Relaxed structures from a DFT study of the gas-phase oxidative addition Ru(CH3)Cp(CO) + SiH2Cl2 → Ru(SiH2Cl)(CH3)CpCl(CO)

They can include metastable forms and fragments. Learned potentials proposed many of the starting structures.

A free molecule (7 C, 2 Cl, 10 H, 1 O, 1 Ru and 1 Si atoms, singlet), relaxed in ωB97X-D3(BJ):
22
pbc="F F F"
Ru 0.189 -0.164 0.163
C 2.249 -0.264 0.73
H 2.606 0.714 1.085
H 2.416 -1.017 1.511
H 2.811 -0.568 -0.162
C 0.914 1.237 -1.442
H 1.962 1.317 -1.726
C -0.042 0.381 -2.035
H 0.151 -0.329 -2.838
C -1.29 0.545 -1.35
H -2.232 0.062 -1.603
C -1.093 1.517 -0.319
H -1.857 1.863 0.376
C 0.277 1.936 -0.359
H 0.739 2.683 0.285
C 0.041 -0.132 2.014
O -0.02 -0.05 3.152
Cl 0.613 -2.469 -0.291
Si -1.599 -1.715 0.546
H -1.408 -2.643 1.673
H -2.18 -2.329 -0.662
Cl -3.246 -0.572 1.249
